Relaxed structures from a DFT study of Y on Mo's site at the ⟨100⟩ edge dislocation in Mo (Im-3m)

They can include metastable forms and reference structures, such as a clean host or a free molecule. Learned potentials proposed many of the starting structures, and made any amorphous part.

The defect in the dipole's cell (Mo587Y), relaxed in PBEsol with the first 380 atoms held:
588
Lattice="33.1361 0 0 0.0801 30.9729 2.2131 0 0 8.8525" pbc="T T T"
Mo 2.434 0.115 2.214
Mo 15.677 0.063 2.215
Mo 5.752 0.269 2.214
Mo 12.323 0.321 2.215
Mo 9.05 0.395 2.215
Mo 17.471 2.063 2.214
Mo 3.99 2.324 2.214
Mo 14.122 2.3 2.215
Mo 7.349 2.524 2.214
Mo 10.694 2.629 2.215
Mo 15.973 4.303 2.215
Mo 5.458 4.538 2.214
Mo 12.685 4.525 2.216
Mo 8.857 4.796 2.215
Mo 11.289 6.626 2.218
Mo 14.548 6.554 2.215
Mo 6.757 6.777 2.215
Mo 13.34 8.846 2.216
Mo 7.712 9.121 2.216
Mo 10.466 9.086 2.216
Mo 14.979 11.032 2.215
Mo 12.019 11.245 2.215
Mo 6.087 11.284 2.215
Mo 9.059 11.44 2.216
Mo 16.539 13.212 2.215
Mo 13.554 13.409 2.215
Mo 4.524 13.46 2.214
Mo 7.526 13.598 2.215
Mo 10.556 13.59 2.215
Mo 18.055 15.391 2.215
Mo 2.993 15.645 2.214
Mo 15.066 15.583 2.214
Mo 6.005 15.781 2.215
Mo 9.036 15.83 2.215
Mo 12.066 15.757 2.214
Mo 19.566 17.566 2.213
Mo 1.456 17.835 2.215
Mo 16.581 17.763 2.214
Mo 13.58 17.935 2.214
Mo 4.477 17.969 2.215
Mo 10.555 18.044 2.214
Mo 7.514 18.054 2.215
Mo 24.062 19.534 2.213
Mo 21.101 19.73 2.213
Mo 27.034 19.691 2.214
Mo 18.141 19.942 2.214
Mo 30.007 19.87 2.215
Mo 33.016 20.023 2.215
Mo 15.141 20.119 2.214
Mo 2.918 20.157 2.215
Mo 12.102 20.246 2.214
Mo 5.977 20.26 2.215
Mo 9.043 20.297 2.214
Mo 22.655 21.888 2.212
Mo 25.409 21.853 2.213
Mo 28.334 22.049 2.214
Mo 19.781 22.128 2.212
Mo 31.36 22.201 2.214
Mo 1.3 22.333 2.214
Mo 16.776 22.287 2.213
Mo 4.4 22.446 2.214
Mo 13.705 22.431 2.213
Mo 7.506 22.517 2.214
Mo 10.61 22.515 2.213
Mo 26.363 24.197 2.214
Mo 21.832 24.349 2.211
Mo 18.573 24.421 2.213
Mo 29.548 24.352 2.214
Mo 32.73 24.48 2.214
Mo 2.761 24.602 2.214
Mo 15.397 24.58 2.213
Mo 5.925 24.702 2.214
Mo 9.081 24.747 2.214
Mo 12.236 24.702 2.214
Mo 24.264 26.178 2.214
Mo 20.435 26.449 2.213
Mo 27.663 26.436 2.214
Mo 30.955 26.588 2.214
Mo 1.064 26.721 2.214
Mo 17.148 26.671 2.214
Mo 4.29 26.847 2.214
Mo 13.915 26.841 2.214
Mo 7.504 26.938 2.214
Mo 10.705 26.945 2.214
Mo 22.427 28.345 2.214
Mo 25.771 28.451 2.214
Mo 29.13 28.65 2.214
Mo 18.998 28.674 2.214
Mo 32.45 28.802 2.214
Mo 2.599 28.945 2.214
Mo 15.65 28.911 2.214
Mo 5.874 29.08 2.214
Mo 12.366 29.101 2.214
Mo 9.124 29.161 2.214
Mo 20.797 30.653 2.214
Mo 17.444 30.911 2.214
Mo 4.091 0.192 4.427
Mo 13.983 0.196 4.428
Mo 7.407 0.346 4.428
Mo 10.68 0.395 4.428
Mo 15.801 2.174 4.428
Mo 5.661 2.414 4.427
Mo 12.339 2.514 4.428
Mo 9 2.595 4.428
Mo 14.342 4.405 4.428
Mo 7.144 4.661 4.428
Mo 10.455 4.899 4.429
Mo 16.128 6.475 4.428
Mo 12.932 6.615 4.43
Mo 5.148 6.69 4.428
Mo 8.415 6.878 4.427
Mo 14.824 8.769 4.429
Mo 11.86 8.926 4.429
Mo 6.259 9.002 4.428
Mo 9.098 9.301 4.43
Mo 16.474 10.94 4.428
Mo 13.495 11.123 4.428
Mo 4.602 11.191 4.428
Mo 7.555 11.398 4.428
Mo 10.557 11.389 4.429
Mo 15.046 13.31 4.428
Mo 6.022 13.54 4.428
Mo 12.062 13.508 4.428
Mo 9.043 13.622 4.428
Mo 16.56 15.487 4.427
Mo 4.498 15.715 4.428
Mo 13.567 15.676 4.427
Mo 7.518 15.821 4.428
Mo 10.553 15.811 4.428
Mo 21.059 17.467 4.427
Mo 18.075 17.664 4.427
Mo 33.089 17.759 4.428
Mo 2.965 17.906 4.428
Mo 15.084 17.856 4.427
Mo 5.994 18.022 4.428
Mo 12.071 18.002 4.427
Mo 9.035 18.062 4.428
Mo 22.563 19.585 4.426
Mo 25.565 19.577 4.427
Mo 28.519 19.783 4.427
Mo 19.626 19.851 4.427
Mo 31.508 19.949 4.428
Mo 16.647 20.034 4.427
Mo 1.396 20.094 4.428
Mo 4.446 20.214 4.428
Mo 13.624 20.189 4.427
Mo 7.51 20.289 4.427
Mo 10.575 20.283 4.427
Mo 24.022 21.673 4.425
Mo 21.261 22.048 4.425
Mo 26.861 21.973 4.427
Mo 29.839 22.131 4.427
Mo 18.297 22.206 4.426
Mo 32.895 22.269 4.428
Mo 2.85 22.392 4.428
Mo 15.249 22.365 4.427
Mo 5.954 22.488 4.427
Mo 9.06 22.527 4.427
Mo 12.161 22.481 4.427
Mo 24.705 24.096 4.428
Mo 27.972 24.284 4.427
Mo 20.189 24.36 4.425
Mo 31.15 24.417 4.427
Mo 1.182 24.542 4.427
Mo 16.993 24.499 4.427
Mo 13.82 24.648 4.426
Mo 4.346 24.657 4.427
Mo 7.506 24.734 4.427
Mo 10.661 24.736 4.427
Mo 22.665 26.076 4.426
Mo 25.977 26.314 4.427
Mo 29.329 26.518 4.427
Mo 18.779 26.569 4.427
Mo 32.583 26.655 4.427
Mo 2.68 26.786 4.427
Mo 15.537 26.76 4.427
Mo 5.898 26.898 4.427
Mo 12.31 26.905 4.427
Mo 9.107 26.956 4.427
Mo 24.12 28.38 4.427
Mo 20.781 28.46 4.426
Mo 27.459 28.56 4.428
Mo 30.798 28.727 4.428
Mo 17.319 28.801 4.427
Mo 0.96 28.874 4.427
Mo 4.24 29.016 4.427
Mo 14.005 29.014 4.428
Mo 7.503 29.132 4.427
Mo 10.745 29.151 4.428
Mo 19.138 30.778 4.427
Mo 2.434 0.115 6.641
Mo 15.677 0.063 6.641
Mo 5.753 0.269 6.64
Mo 12.323 0.321 6.641
Mo 9.05 0.395 6.641
Mo 17.471 2.063 6.641
Mo 3.99 2.324 6.64
Mo 14.122 2.3 6.641
Mo 7.349 2.524 6.641
Mo 10.694 2.629 6.641
Mo 15.973 4.303 6.641
Mo 5.458 4.538 6.64
Mo 12.685 4.525 6.642
Mo 8.857 4.797 6.641
Mo 11.289 6.626 6.643
Mo 14.548 6.554 6.642
Mo 6.757 6.777 6.641
Mo 13.34 8.846 6.643
Mo 7.712 9.121 6.642
Mo 10.466 9.086 6.643
Mo 14.979 11.032 6.641
Mo 12.019 11.245 6.641
Mo 6.087 11.284 6.641
Mo 9.059 11.44 6.642
Mo 16.539 13.212 6.641
Mo 13.554 13.409 6.641
Mo 4.524 13.46 6.64
Mo 7.526 13.598 6.641
Mo 10.556 13.59 6.641
Mo 18.055 15.391 6.641
Mo 2.993 15.645 6.641
Mo 15.066 15.583 6.64
Mo 6.005 15.781 6.641
Mo 9.036 15.83 6.641
Mo 12.066 15.757 6.641
Mo 19.566 17.566 6.64
Mo 1.456 17.835 6.641
Mo 16.581 17.763 6.64
Mo 13.58 17.935 6.64
Mo 4.477 17.969 6.641
Mo 10.555 18.044 6.64
Mo 7.514 18.054 6.641
Mo 24.062 19.534 6.639
Mo 21.101 19.73 6.64
Mo 27.034 19.691 6.64
Mo 18.141 19.942 6.64
Mo 30.007 19.87 6.641
Mo 33.016 20.023 6.641
Mo 15.141 20.119 6.64
Mo 2.918 20.157 6.641
Mo 12.102 20.246 6.64
Mo 5.977 20.26 6.641
Mo 9.043 20.297 6.64
Mo 22.655 21.888 6.638
Mo 25.409 21.853 6.639
Mo 28.334 22.049 6.641
Mo 19.781 22.128 6.638
Mo 31.36 22.201 6.641
Mo 1.3 22.333 6.641
Mo 16.776 22.287 6.639
Mo 4.4 22.446 6.641
Mo 13.705 22.431 6.64
Mo 7.506 22.517 6.64
Mo 10.61 22.515 6.64
Mo 26.363 24.197 6.64
Mo 21.832 24.348 6.638
Mo 18.573 24.421 6.639
Mo 29.548 24.352 6.64
Mo 32.73 24.48 6.64
Mo 2.761 24.602 6.641
Mo 15.397 24.58 6.64
Mo 5.925 24.702 6.64
Mo 9.081 24.747 6.64
Mo 12.236 24.702 6.64
Mo 24.264 26.178 6.64
Mo 20.435 26.449 6.639
Mo 27.662 26.436 6.641
Mo 30.955 26.588 6.64
Mo 1.064 26.721 6.64
Mo 17.148 26.671 6.64
Mo 4.29 26.847 6.64
Mo 13.915 26.841 6.64
Mo 7.504 26.938 6.64
Mo 10.705 26.945 6.64
Mo 22.427 28.345 6.64
Mo 25.771 28.451 6.64
Mo 29.13 28.65 6.641
Mo 18.998 28.674 6.64
Mo 32.45 28.802 6.641
Mo 2.599 28.945 6.64
Mo 15.65 28.911 6.64
Mo 5.874 29.08 6.64
Mo 12.366 29.101 6.641
Mo 9.124 29.161 6.64
Mo 20.797 30.653 6.64
Mo 17.444 30.911 6.64
Mo 4.091 0.192 8.854
Mo 13.983 0.196 8.854
Mo 7.407 0.346 8.854
Mo 10.68 0.395 8.855
Mo 15.801 2.174 8.855
Mo 5.661 2.414 8.854
Mo 12.339 2.514 8.855
Mo 9 2.595 8.855
Mo 14.341 4.405 8.855
Mo 7.144 4.661 8.855
Mo 10.456 4.897 8.856
Mo 16.128 6.475 8.855
Mo 12.932 6.615 8.857
Mo 5.148 6.69 8.855
Mo 8.415 6.878 8.854
Mo 14.824 8.769 8.856
Mo 11.86 8.926 8.856
Mo 6.259 9.002 8.855
Mo 9.098 9.301 8.856
Mo 16.474 10.94 8.855
Mo 13.495 11.123 8.855
Mo 4.602 11.192 8.854
Mo 7.555 11.398 8.854
Mo 10.557 11.389 8.855
Mo 15.046 13.31 8.855
Mo 6.022 13.54 8.855
Mo 12.062 13.508 8.855
Mo 9.043 13.622 8.855
Mo 16.56 15.487 8.854
Mo 4.498 15.715 8.855
Mo 13.567 15.676 8.854
Mo 7.518 15.821 8.855
Mo 10.553 15.811 8.854
Mo 21.059 17.467 8.853
Mo 18.075 17.664 8.854
Mo 33.089 17.759 8.855
Mo 2.965 17.906 8.854
Mo 15.084 17.856 8.854
Mo 5.994 18.022 8.855
Mo 12.071 18.002 8.854
Mo 9.035 18.062 8.854
Mo 22.563 19.585 8.853
Mo 25.565 19.577 8.854
Mo 28.519 19.783 8.854
Mo 19.626 19.851 8.853
Mo 31.508 19.949 8.854
Mo 16.647 20.034 8.854
Mo 1.396 20.094 8.855
Mo 4.446 20.214 8.854
Mo 13.624 20.189 8.854
Mo 7.51 20.289 8.854
Mo 10.575 20.283 8.854
Mo 24.022 21.673 8.852
Mo 21.261 22.048 8.852
Mo 26.862 21.973 8.853
Mo 29.839 22.131 8.854
Mo 18.297 22.206 8.853
Mo 32.895 22.269 8.854
Mo 2.85 22.392 8.854
Mo 15.249 22.365 8.853
Mo 5.954 22.488 8.854
Mo 9.06 22.527 8.854
Mo 12.161 22.481 8.854
Mo 24.705 24.096 8.854
Mo 27.972 24.284 8.854
Mo 20.189 24.36 8.852
Mo 31.15 24.417 8.854
Mo 1.182 24.542 8.854
Mo 16.992 24.499 8.854
Mo 13.82 24.648 8.853
Mo 4.346 24.657 8.854
Mo 7.506 24.734 8.854
Mo 10.661 24.736 8.853
Mo 22.666 26.076 8.853
Mo 25.977 26.314 8.854
Mo 29.329 26.518 8.854
Mo 18.779 26.569 8.853
Mo 32.583 26.655 8.854
Mo 2.68 26.786 8.854
Mo 15.537 26.76 8.854
Mo 5.898 26.898 8.854
Mo 12.31 26.905 8.854
Mo 9.107 26.956 8.854
Mo 24.121 28.38 8.854
Mo 20.781 28.46 8.853
Mo 27.459 28.56 8.855
Mo 30.798 28.727 8.854
Mo 17.319 28.801 8.854
Mo 0.96 28.874 8.854
Mo 4.24 29.016 8.854
Mo 14.005 29.014 8.854
Mo 7.503 29.132 8.854
Mo 10.745 29.151 8.854
Mo 19.138 30.778 8.854
Mo 23.993 1.81 2.218
Mo 20.752 1.871 2.214
Mo 27.246 1.883 2.214
Mo 30.526 2.025 2.217
Mo 0.673 2.17 2.213
Mo 22.412 4.026 2.215
Mo 25.613 4.015 2.206
Mo 19.203 4.132 2.215
Mo 28.833 4.108 2.206
Mo 32.06 4.25 2.214
Mo 2.169 4.384 2.215
Mo 24.026 6.22 2.207
Mo 27.195 6.242 2.192
Mo 20.876 6.27 2.215
Mo 17.721 6.394 2.215
Mo 30.372 6.367 2.206
Mo 0.398 6.492 2.215
Mo 3.575 6.622 2.214
Mo 19.407 8.543 2.215
Mo 22.489 8.459 2.22
Mo 25.571 8.456 2.152
Mo 28.765 8.532 2.152
Mo 31.842 8.643 2.219
Mo 16.341 8.687 2.215
Mo 1.77 8.773 2.213
Mo 4.791 8.926 2.213
Mo 21.012 10.731 2.215
Mo 24.069 10.683 2.208
Mo 27.145 10.747 2.196
Mo 30.213 10.825 2.207
Mo 17.978 10.857 2.214
Mo 0.111 10.954 2.214
Mo 3.116 11.105 2.213
Mo 22.563 12.933 2.214
Mo 25.605 12.941 2.206
Mo 19.538 13.042 2.215
Mo 28.647 13.027 2.206
Mo 31.668 13.143 2.214
Mo 1.534 13.297 2.214
Mo 24.081 15.148 2.217
Mo 21.053 15.22 2.214
Mo 27.115 15.205 2.213
Mo 30.13 15.333 2.217
Mo 33.13 15.489 2.214
Mo 22.563 17.388 2.213
Mo 25.593 17.381 2.214
Mo 28.597 17.519 2.215
Mo 31.59 17.683 2.214
Mo 24.069 30.578 2.214
Mo 27.368 30.7 2.215
Mo 30.689 30.857 2.214
Mo 0.778 0.037 4.427
Mo 22.369 1.816 4.427
Mo 25.616 1.836 4.427
Mo 19.111 1.959 4.427
Mo 28.882 1.952 4.428
Mo 32.17 2.092 4.427
Mo 2.327 2.245 4.427
Mo 24.016 4.02 4.428
Mo 20.811 4.065 4.428
Mo 27.222 4.058 4.427
Mo 17.582 4.214 4.428
Mo 30.437 4.189 4.427
Mo 0.537 4.315 4.428
Mo 3.792 4.456 4.427
Mo 22.438 6.233 4.428
Mo 25.564 6.175 4.428
Mo 19.294 6.324 4.429
Mo 28.829 6.254 4.427
Mo 31.959 6.427 4.428
Mo 1.977 6.555 4.427
Mo 24.024 8.445 4.428
Mo 20.947 8.493 4.428
Y 27.167 8.48 4.428
Mo 17.869 8.609 4.428
Mo 30.307 8.585 4.426
Mo 0.239 8.705 4.427
Mo 3.284 8.843 4.428
Mo 22.528 10.696 4.427
Mo 19.491 10.787 4.428
Mo 25.573 10.754 4.427
Mo 28.712 10.829 4.427
Mo 31.744 10.886 4.427
Mo 1.619 11.027 4.427
Mo 24.087 12.911 4.427
Mo 21.051 12.975 4.428
Mo 27.127 12.975 4.427
Mo 18.036 13.118 4.428
Mo 30.155 13.065 4.427
Mo 0.031 13.218 4.427
Mo 3.028 13.379 4.427
Mo 22.563 15.172 4.427
Mo 25.601 15.161 4.427
Mo 19.55 15.301 4.428
Mo 28.624 15.266 4.427
Mo 31.632 15.414 4.428
Mo 1.495 15.569 4.428
Mo 24.076 17.356 4.427
Mo 27.098 17.439 4.427
Mo 30.093 17.599 4.428
Mo 22.438 30.575 4.427
Mo 25.711 30.623 4.428
Mo 29.032 30.777 4.428
Mo 32.345 30.932 4.427
Mo 23.993 1.81 6.637
Mo 20.752 1.871 6.641
Mo 27.246 1.883 6.641
Mo 30.526 2.025 6.637
Mo 0.673 2.17 6.641
Mo 22.412 4.026 6.641
Mo 25.613 4.015 6.649
Mo 19.203 4.131 6.641
Mo 28.833 4.108 6.649
Mo 32.06 4.249 6.641
Mo 2.169 4.384 6.64
Mo 24.026 6.22 6.649
Mo 20.877 6.27 6.641
Mo 17.721 6.394 6.642
Mo 30.372 6.367 6.648
Mo 0.398 6.492 6.64
Mo 3.575 6.622 6.641
Mo 19.407 8.543 6.643
Mo 22.489 8.459 6.637
Mo 31.842 8.642 6.635
Mo 16.341 8.687 6.643
Mo 1.77 8.773 6.641
Mo 4.791 8.925 6.642
Mo 21.012 10.731 6.641
Mo 24.069 10.684 6.647
Mo 30.213 10.825 6.646
Mo 17.978 10.857 6.643
Mo 0.112 10.954 6.64
Mo 3.116 11.105 6.641
Mo 22.563 12.933 6.64
Mo 25.605 12.941 6.648
Mo 19.538 13.042 6.641
Mo 28.647 13.027 6.648
Mo 31.668 13.143 6.64
Mo 1.534 13.297 6.64
Mo 24.081 15.148 6.637
Mo 21.053 15.219 6.641
Mo 27.115 15.205 6.64
Mo 30.13 15.333 6.637
Mo 33.13 15.489 6.641
Mo 22.563 17.388 6.641
Mo 25.593 17.381 6.64
Mo 28.597 17.519 6.641
Mo 31.59 17.683 6.642
Mo 24.069 30.576 6.64
Mo 27.368 30.7 6.641
Mo 30.688 30.855 6.641
Mo 27.195 6.242 6.663
Mo 25.571 8.456 6.704
Mo 28.764 8.532 6.703
Mo 27.145 10.747 6.658
Mo 0.78 0.036 8.854
Mo 22.371 1.819 8.853
Mo 25.614 1.829 8.854
Mo 28.884 1.946 8.854
Mo 19.114 1.96 8.854
Mo 32.166 2.095 8.854
Mo 2.324 2.246 8.853
Mo 24.008 4.008 8.854
Mo 20.806 4.066 8.854
Mo 27.221 4.054 8.854
Mo 17.582 4.214 8.854
Mo 30.445 4.179 8.853
Mo 0.543 4.317 8.854
Mo 3.793 4.456 8.854
Mo 22.455 6.235 8.855
Mo 25.611 6.213 8.854
Mo 19.296 6.325 8.855
Mo 28.777 6.293 8.854
Mo 31.942 6.43 8.854
Mo 1.976 6.555 8.854
Mo 24.065 8.446 8.854
Mo 20.962 8.493 8.855
Mo 27.167 8.488 8.854
Mo 17.871 8.609 8.855
Mo 30.267 8.583 8.853
Mo 0.224 8.704 8.853
Mo 3.282 8.844 8.854
Mo 22.543 10.693 8.854
Mo 25.61 10.71 8.853
Mo 19.493 10.788 8.854
Mo 28.678 10.789 8.853
Mo 31.729 10.883 8.853
Mo 1.616 11.027 8.854
Mo 24.081 12.921 8.853
Mo 21.046 12.976 8.854
Mo 27.127 12.975 8.853
Mo 18.035 13.119 8.854
Mo 30.161 13.078 8.853
Mo 0.035 13.219 8.853
Mo 3.029 13.379 8.853
Mo 22.565 15.168 8.853
Mo 25.6 15.165 8.853
Mo 19.552 15.3 8.854
Mo 28.625 15.271 8.853
Mo 31.631 15.412 8.854
Mo 1.494 15.568 8.854
Mo 24.076 17.355 8.853
Mo 27.098 17.44 8.853
Mo 30.094 17.598 8.854
Mo 22.439 30.575 8.854
Mo 25.712 30.623 8.853
Mo 29.031 30.777 8.853
Mo 32.345 30.932 8.855

The defect in the perfect supercell (Mo251Y), relaxed in PBEsol with the first 46 atoms held:
252
Lattice="21.9088 0 0 10.9544 19.9182 0 0 0 8.8525" pbc="T T T"
Mo 10.954 2.213 0
Mo 10.954 6.639 0
Mo 9.39 8.853 0
Mo 12.519 8.853 0
Mo 15.649 8.853 0
Mo 20.344 11.066 0
Mo 23.474 11.066 0
Mo 26.604 11.066 0
Mo 21.909 13.279 0
Mo 21.909 17.705 0
Mo 10.954 0 2.213
Mo 10.954 4.426 2.213
Mo 9.39 6.639 2.213
Mo 12.519 6.639 2.213
Mo 7.825 8.853 2.213
Mo 10.954 8.853 2.213
Mo 14.084 8.853 2.213
Mo 18.779 11.066 2.213
Mo 21.909 11.066 2.213
Mo 25.039 11.066 2.213
Mo 20.344 13.279 2.213
Mo 23.474 13.279 2.213
Mo 21.909 15.492 2.213
Mo 10.954 2.213 4.426
Mo 10.954 6.639 4.426
Mo 9.39 8.853 4.426
Mo 12.519 8.853 4.426
Mo 15.649 8.853 4.426
Mo 20.344 11.066 4.426
Mo 23.474 11.066 4.426
Mo 26.604 11.066 4.426
Mo 21.909 13.279 4.426
Mo 21.909 17.705 4.426
Mo 10.954 0 6.639
Mo 10.954 4.426 6.639
Mo 9.39 6.639 6.639
Mo 12.519 6.639 6.639
Mo 7.825 8.853 6.639
Mo 10.954 8.853 6.639
Mo 14.084 8.853 6.639
Mo 18.779 11.066 6.639
Mo 21.909 11.066 6.639
Mo 25.039 11.066 6.639
Mo 20.344 13.279 6.639
Mo 23.474 13.279 6.639
Mo 21.909 15.492 6.639
Y 0 0 0
Mo 3.167 0.001 0.001
Mo 6.273 0 0.001
Mo 9.391 0 0.001
Mo 4.715 2.219 0.001
Mo 7.83 2.216 0.001
Mo 1.612 2.278 0.001
Mo 3.129 4.425 0.002
Mo 6.26 4.43 0
Mo 9.39 4.427 0
Mo 12.519 4.427 0
Mo 21.909 4.444 -0.001
Mo 4.7 6.648 0
Mo 7.828 6.642 0
Mo 14.081 6.641 0
Mo 23.474 6.646 0
Mo 6.26 8.851 0
Mo 18.778 8.856 -0.001
Mo 21.909 8.857 0
Mo 25.039 8.855 0
Mo 7.824 11.063 0
Mo 10.954 11.062 -0.001
Mo 14.085 11.063 0
Mo 17.214 11.068 0
Mo 9.389 13.273 0
Mo 12.52 13.272 0.001
Mo 15.654 13.273 0.001
Mo 18.782 13.277 0
Mo 25.035 13.277 0
Mo 28.164 13.271 0
Mo 10.954 15.475 0
Mo 14.083 15.494 0.001
Mo 17.214 15.489 0.001
Mo 20.345 15.491 0
Mo 23.473 15.491 -0.001
Mo 26.604 15.488 -0.001
Mo 12.566 17.641 0.002
Mo 31.251 17.641 0
Mo 15.669 17.7 0.001
Mo 18.785 17.703 0.001
Mo 25.033 17.703 -0.001
Mo 4.717 0.001 2.209
Mo 7.833 0.001 2.214
Mo 14.077 0 2.213
Mo 17.192 0 2.208
Mo 3.141 2.221 2.222
Mo 6.266 2.217 2.215
Mo 9.391 2.214 2.214
Mo 12.517 2.214 2.213
Mo 15.643 2.216 2.211
Mo 18.767 2.219 2.218
Mo 21.909 2.243 2.233
Mo 4.699 4.431 2.214
Mo 7.827 4.429 2.213
Mo 14.082 4.428 2.212
Mo 17.21 4.43 2.212
Mo 20.341 4.447 2.22
Mo 23.476 4.447 2.221
Mo 6.262 6.641 2.214
Mo 15.647 6.641 2.213
Mo 18.776 6.643 2.209
Mo 21.908 6.65 2.213
Mo 25.041 6.642 2.21
Mo 17.213 8.857 2.213
Mo 20.343 8.858 2.212
Mo 23.475 8.857 2.212
Mo 26.605 8.857 2.213
Mo 6.258 11.061 2.214
Mo 9.388 11.061 2.213
Mo 12.52 11.062 2.213
Mo 15.65 11.062 2.213
Mo 7.822 13.276 2.21
Mo 10.955 13.269 2.213
Mo 14.087 13.276 2.211
Mo 17.216 13.278 2.214
Mo 26.602 13.277 2.213
Mo 9.386 15.472 2.221
Mo 12.522 15.471 2.222
Mo 15.652 15.489 2.215
Mo 18.782 15.491 2.213
Mo 25.036 15.49 2.212
Mo 28.165 15.488 2.212
Mo 10.954 17.675 2.234
Mo 14.095 17.699 2.222
Mo 17.221 17.703 2.214
Mo 20.346 17.704 2.215
Mo 23.472 17.704 2.213
Mo 26.597 17.703 2.212
Mo 29.722 17.698 2.219
Mo 1.61 0.001 2.276
Mo 20.298 -0.001 2.273
Mo 0 0 4.427
Mo 3.126 0.002 4.429
Mo 6.259 0 4.428
Mo 9.391 0 4.426
Mo 12.518 0 4.426
Mo 15.65 0 4.425
Mo 18.783 -0.001 4.424
Mo 1.567 2.24 4.426
Mo 4.699 2.217 4.427
Mo 7.828 2.215 4.427
Mo 14.08 2.214 4.425
Mo 17.21 2.215 4.425
Mo 20.341 2.239 4.425
Mo 3.134 4.436 4.427
Mo 6.264 4.43 4.427
Mo 9.39 4.427 4.426
Mo 12.518 4.427 4.426
Mo 15.645 4.429 4.425
Mo 18.774 4.435 4.425
Mo 21.908 4.448 4.426
Mo 4.698 6.645 4.426
Mo 7.826 6.64 4.426
Mo 14.083 6.641 4.426
Mo 17.211 6.644 4.426
Mo 20.342 6.652 4.425
Mo 23.477 6.652 4.426
Mo 6.261 8.852 4.426
Mo 18.777 8.855 4.426
Mo 21.909 8.858 4.426
Mo 25.04 8.854 4.426
Mo 7.824 11.064 4.426
Mo 10.955 11.061 4.426
Mo 14.086 11.064 4.426
Mo 17.215 11.067 4.426
Mo 9.387 13.267 4.426
Mo 12.522 13.267 4.427
Mo 15.652 13.275 4.427
Mo 18.78 13.279 4.426
Mo 25.038 13.278 4.426
Mo 28.165 13.273 4.426
Mo 10.955 15.471 4.426
Mo 14.089 15.484 4.427
Mo 17.218 15.49 4.427
Mo 20.345 15.491 4.426
Mo 23.473 15.491 4.426
Mo 26.6 15.488 4.425
Mo 29.729 15.483 4.426
Mo 12.522 17.68 4.427
Mo 15.652 17.704 4.427
Mo 18.783 17.704 4.427
Mo 25.035 17.703 4.426
Mo 28.164 17.702 4.425
Mo 31.296 17.678 4.426
Mo 1.611 0.002 6.58
Mo 4.717 0 6.644
Mo 7.832 0 6.639
Mo 14.076 0 6.638
Mo 17.191 0 6.643
Mo 20.299 0 6.576
Mo 3.141 2.221 6.633
Mo 6.266 2.216 6.641
Mo 9.391 2.214 6.639
Mo 12.517 2.214 6.638
Mo 15.642 2.216 6.638
Mo 18.767 2.219 6.63
Mo 21.909 2.244 6.619
Mo 4.699 4.431 6.64
Mo 7.827 4.429 6.64
Mo 14.082 4.428 6.639
Mo 17.211 4.43 6.638
Mo 20.341 4.448 6.63
Mo 23.477 4.447 6.632
Mo 6.262 6.642 6.639
Mo 15.647 6.641 6.638
Mo 18.776 6.643 6.642
Mo 21.908 6.649 6.639
Mo 25.041 6.643 6.643
Mo 17.213 8.857 6.639
Mo 20.343 8.858 6.639
Mo 23.475 8.858 6.639
Mo 26.605 8.857 6.639
Mo 6.258 11.061 6.639
Mo 9.388 11.062 6.64
Mo 12.52 11.061 6.64
Mo 15.65 11.062 6.639
Mo 7.823 13.276 6.642
Mo 10.955 13.269 6.639
Mo 14.087 13.276 6.643
Mo 17.216 13.278 6.639
Mo 26.602 13.277 6.638
Mo 9.387 15.472 6.631
Mo 12.522 15.472 6.633
Mo 15.652 15.489 6.64
Mo 18.781 15.491 6.64
Mo 25.036 15.489 6.639
Mo 28.165 15.488 6.638
Mo 10.954 17.676 6.62
Mo 14.095 17.7 6.634
Mo 17.22 17.703 6.641
Mo 20.346 17.704 6.639
Mo 23.472 17.704 6.638
Mo 26.597 17.702 6.638
Mo 29.722 17.698 6.631
Mo 12.517 0 8.852
Mo 15.636 0 8.851
Mo 18.742 0 8.851
Mo 14.078 2.215 8.851
Mo 17.194 2.219 8.851
Mo 20.297 2.278 8.851
Mo 15.649 4.43 8.852
Mo 18.78 4.425 8.851
Mo 17.209 6.647 8.851
Mo 20.343 6.647 8.852
Mo 29.734 15.494 8.851
Mo 28.148 17.7 8.852
